Relaxed structures from a DFT study of SiHF adsorbed on Si-terminated Mo3Si(110)

They can include metastable forms and reference structures, such as a clean host or a free molecule. Learned potentials proposed many of the starting structures, and made any amorphous part.

A slab (FHMo48Si25), relaxed in rev-vdW-DF2 with the first 32 atoms held:
75
Lattice="11.9807 0 0 -3.9936 11.2955 0 0 0 22.5" pbc="T T F"
Si 5.99 0 6
Si 9.984 1.412 6
Si 1.997 2.824 6
Si 5.99 4.236 6
Si -1.997 5.648 6
Si 1.997 7.06 6
Si 5.99 8.472 6
Si -1.997 9.884 6
Mo 0.499 0.706 6.865
Mo 3.494 0.706 6.865
Mo -0.499 3.53 6.865
Mo 8.486 3.53 6.865
Mo 4.493 6.354 6.865
Mo 7.488 6.354 6.865
Mo 0.499 9.178 6.865
Mo 3.494 9.178 6.865
Mo 7.987 0.706 7.729
Mo 5.99 2.118 7.729
Mo 3.994 3.53 7.729
Mo 1.997 4.942 7.729
Mo 0 6.354 7.729
Mo -1.997 7.766 7.729
Mo 7.987 9.178 7.729
Mo 5.99 10.589 7.729
Mo 1.498 2.118 8.594
Mo 10.483 2.118 8.594
Mo 6.489 4.942 8.594
Mo 9.485 4.942 8.594
Mo 2.496 7.766 8.594
Mo 5.491 7.766 8.594
Mo -1.498 10.589 8.594
Mo 1.498 10.589 8.594
Si -0.001 0.015 9.441
Si 3.993 1.4 9.437
Si 7.992 2.828 9.433
Si -0.008 4.228 9.43
Si 4.011 5.658 9.442
Si 7.972 7.052 9.438
Si 0.007 8.482 9.427
Si 3.987 9.886 9.43
Mo 9.409 0.648 10.344
Mo 6.559 0.782 10.325
Mo 5.463 3.431 10.326
Mo 2.563 3.617 10.314
Mo 1.439 6.267 10.316
Mo -1.438 6.443 10.316
Mo -2.565 9.092 10.316
Mo 6.522 9.278 10.322
Mo 0.024 2.141 11.142
Mo 9.989 3.545 11.148
Mo 1.994 9.17 11.149
Mo -0.013 10.572 11.143
Mo 1.999 0.706 11.154
Mo 7.996 4.956 11.164
Mo 5.995 6.358 11.164
Mo 3.993 7.76 11.167
Mo 4.434 2.026 12.09
Mo 0.459 4.882 12.108
Mo 3.547 4.995 12.113
Mo 8.431 7.708 12.113
Mo -0.453 7.829 12.104
Mo 7.556 10.659 12.089
Mo 7.587 2.255 12.234
Mo 4.366 10.453 12.187
Si 5.979 0.056 12.682
Si 10.044 1.383 12.692
Si 2.052 2.889 12.687
Si 5.939 4.176 12.703
Si -1.948 5.717 12.687
Si 1.954 6.992 12.685
Si 6.034 8.538 12.711
Si -2.042 9.816 12.688
H 7.469 2.165 14.05
Si 8.209 0.621 14.109
F 8.277 0.675 15.716

A slab (FHMo48Si25), relaxed in rev-vdW-DF2 with the first 32 atoms held:
75
Lattice="11.9807 0 0 -3.9936 11.2955 0 0 0 22.5" pbc="T T F"
Si 5.99 0 6
Si 9.984 1.412 6
Si 1.997 2.824 6
Si 5.99 4.236 6
Si -1.997 5.648 6
Si 1.997 7.06 6
Si 5.99 8.472 6
Si -1.997 9.884 6
Mo 0.499 0.706 6.865
Mo 3.494 0.706 6.865
Mo -0.499 3.53 6.865
Mo 8.486 3.53 6.865
Mo 4.493 6.354 6.865
Mo 7.488 6.354 6.865
Mo 0.499 9.178 6.865
Mo 3.494 9.178 6.865
Mo 7.987 0.706 7.729
Mo 5.99 2.118 7.729
Mo 3.994 3.53 7.729
Mo 1.997 4.942 7.729
Mo 0 6.354 7.729
Mo -1.997 7.766 7.729
Mo 7.987 9.178 7.729
Mo 5.99 10.589 7.729
Mo 1.498 2.118 8.594
Mo 10.483 2.118 8.594
Mo 6.489 4.942 8.594
Mo 9.485 4.942 8.594
Mo 2.496 7.766 8.594
Mo 5.491 7.766 8.594
Mo -1.498 10.589 8.594
Mo 1.498 10.589 8.594
Si 0 0.012 9.437
Si 3.994 1.397 9.441
Si 7.994 2.822 9.43
Si -0.007 4.226 9.427
Si 4.008 5.655 9.438
Si 7.97 7.05 9.442
Si 0.007 8.48 9.43
Si 3.989 9.88 9.433
Mo 9.415 0.63 10.325
Mo 6.565 0.763 10.345
Mo 5.459 3.43 10.322
Mo 2.564 3.615 10.316
Mo 1.437 6.264 10.316
Mo -1.439 6.441 10.316
Mo -2.563 9.091 10.314
Mo 6.518 9.276 10.326
Mo 0.013 2.135 11.143
Mo 9.987 3.537 11.149
Mo 1.992 9.163 11.148
Mo -0.024 10.567 11.142
Mo 1.994 0.706 11.154
Mo 7.987 4.947 11.167
Mo 5.986 6.349 11.164
Mo 3.985 7.751 11.164
Mo 4.424 2.049 12.089
Mo 0.453 4.878 12.104
Mo 3.549 4.999 12.113
Mo 8.433 7.712 12.113
Mo -0.46 7.826 12.108
Mo 7.547 10.681 12.09
Mo 7.614 2.254 12.187
Mo 4.394 10.452 12.233
Si 5.93 0.029 12.693
Si 9.995 1.356 12.682
Si 2.042 2.891 12.688
Si 5.947 4.169 12.711
Si -1.954 5.715 12.685
Si 1.948 6.99 12.687
Si 6.042 8.531 12.703
Si -2.052 9.818 12.687
H 4.509 10.542 14.049
Si 7.764 0.791 14.109
F 7.692 0.736 15.716

A slab (FHMo48Si25), relaxed in rev-vdW-DF2 with the first 32 atoms held:
75
Lattice="11.9807 0 0 -3.9936 11.2955 0 0 0 22.5" pbc="T T F"
Si 5.99 0 6
Si 9.984 1.412 6
Si 1.997 2.824 6
Si 5.99 4.236 6
Si -1.997 5.648 6
Si 1.997 7.06 6
Si 5.99 8.472 6
Si -1.997 9.884 6
Mo 0.499 0.706 6.865
Mo 3.494 0.706 6.865
Mo -0.499 3.53 6.865
Mo 8.486 3.53 6.865
Mo 4.493 6.354 6.865
Mo 7.488 6.354 6.865
Mo 0.499 9.178 6.865
Mo 3.494 9.178 6.865
Mo 7.987 0.706 7.729
Mo 5.99 2.118 7.729
Mo 3.994 3.53 7.729
Mo 1.997 4.942 7.729
Mo 0 6.354 7.729
Mo -1.997 7.766 7.729
Mo 7.987 9.178 7.729
Mo 5.99 10.589 7.729
Mo 1.498 2.118 8.594
Mo 10.483 2.118 8.594
Mo 6.489 4.942 8.594
Mo 9.485 4.942 8.594
Mo 2.496 7.766 8.594
Mo 5.491 7.766 8.594
Mo -1.498 10.589 8.594
Mo 1.498 10.589 8.594
Si 0.018 0.003 9.438
Si 3.981 1.403 9.43
Si 7.987 2.823 9.434
Si -0.008 4.225 9.436
Si 3.99 5.666 9.438
Si 7.98 7.049 9.436
Si 0.008 8.482 9.45
Si 3.989 9.869 9.43
Mo 9.441 0.616 10.312
Mo 5.42 3.458 10.312
Mo 2.553 3.617 10.313
Mo 1.398 6.306 10.332
Mo -1.448 6.424 10.284
Mo -2.508 9.068 10.332
Mo 6.552 9.261 10.313
Mo 6.539 0.775 10.361
Mo 2.018 9.176 11.13
Mo -0.008 10.61 11.129
Mo 1.986 0.716 11.161
Mo -0.006 2.117 11.162
Mo 9.975 3.518 11.156
Mo 7.979 4.929 11.157
Mo 5.992 6.348 11.162
Mo 4.006 7.759 11.161
Mo 4.445 2.079 12.089
Mo 7.562 2.223 12.081
Mo 0.429 4.857 12.076
Mo 3.541 4.998 12.112
Mo 8.43 7.671 12.077
Mo 4.472 10.532 12.089
Mo 7.526 10.652 12.112
Mo -0.421 7.876 12.311
Si 9.941 1.344 12.696
Si 2.04 2.891 12.688
Si 5.941 4.172 12.696
Si -1.949 5.715 12.662
Si 1.977 6.959 12.703
Si 6.039 8.535 12.688
Si -2.085 9.831 12.703
Si 6.064 0.105 12.768
Si 0.754 9.544 13.532
H -0.546 7.697 14.018
F 0.856 9.696 15.137

A slab (FHMo48Si25), relaxed in rev-vdW-DF2 with the first 32 atoms held:
75
Lattice="11.9807 0 0 -3.9936 11.2955 0 0 0 22.5" pbc="T T F"
Si 5.99 0 6
Si 9.984 1.412 6
Si 1.997 2.824 6
Si 5.99 4.236 6
Si -1.997 5.648 6
Si 1.997 7.06 6
Si 5.99 8.472 6
Si -1.997 9.884 6
Mo 0.499 0.706 6.865
Mo 3.494 0.706 6.865
Mo -0.499 3.53 6.865
Mo 8.486 3.53 6.865
Mo 4.493 6.354 6.865
Mo 7.488 6.354 6.865
Mo 0.499 9.178 6.865
Mo 3.494 9.178 6.865
Mo 7.987 0.706 7.729
Mo 5.99 2.118 7.729
Mo 3.994 3.53 7.729
Mo 1.997 4.942 7.729
Mo 0 6.354 7.729
Mo -1.997 7.766 7.729
Mo 7.987 9.178 7.729
Mo 5.99 10.589 7.729
Mo 1.498 2.118 8.594
Mo 10.483 2.118 8.594
Mo 6.489 4.942 8.594
Mo 9.485 4.942 8.594
Mo 2.496 7.766 8.594
Mo 5.491 7.766 8.594
Mo -1.498 10.589 8.594
Mo 1.498 10.589 8.594
Si 0.013 0.009 9.434
Si 3.986 1.401 9.434
Si 7.997 2.837 9.436
Si -0.009 4.228 9.44
Si 4.003 5.664 9.438
Si 7.987 7.06 9.428
Si 0.005 8.489 9.437
Si 3.989 9.871 9.441
Mo 9.425 0.619 10.319
Mo 6.551 0.791 10.317
Mo 5.43 3.445 10.319
Mo 2.557 3.618 10.316
Mo 1.434 6.272 10.32
Mo -1.452 6.442 10.316
Mo -2.553 9.095 10.349
Mo 6.556 9.247 10.317
Mo 2.005 0.721 11.151
Mo 0.004 2.129 11.158
Mo 9.984 3.531 11.157
Mo 7.987 4.943 11.158
Mo 5.994 6.358 11.16
Mo 3.998 7.768 11.162
Mo 2.005 9.184 11.162
Mo 0.01 10.601 11.157
Mo 4.448 2.055 12.108
Mo 7.534 2.183 12.106
Mo 0.451 4.888 12.117
Mo 3.539 5.006 12.107
Mo -0.433 7.837 12.072
Mo 4.459 10.527 12.12
Mo 7.538 10.684 12.058
Mo 8.384 7.614 12.197
Si 6.045 0.067 12.689
Si 9.941 1.356 12.688
Si 2.042 2.898 12.687
Si 5.945 4.173 12.685
Si -1.949 5.7 12.696
Si 1.957 7 12.69
Si 6.039 8.543 12.707
Si -2.019 9.872 12.711
Si 8.942 8.457 14.442
F -1.892 7.838 15.422
H 8.171 9.323 15.39
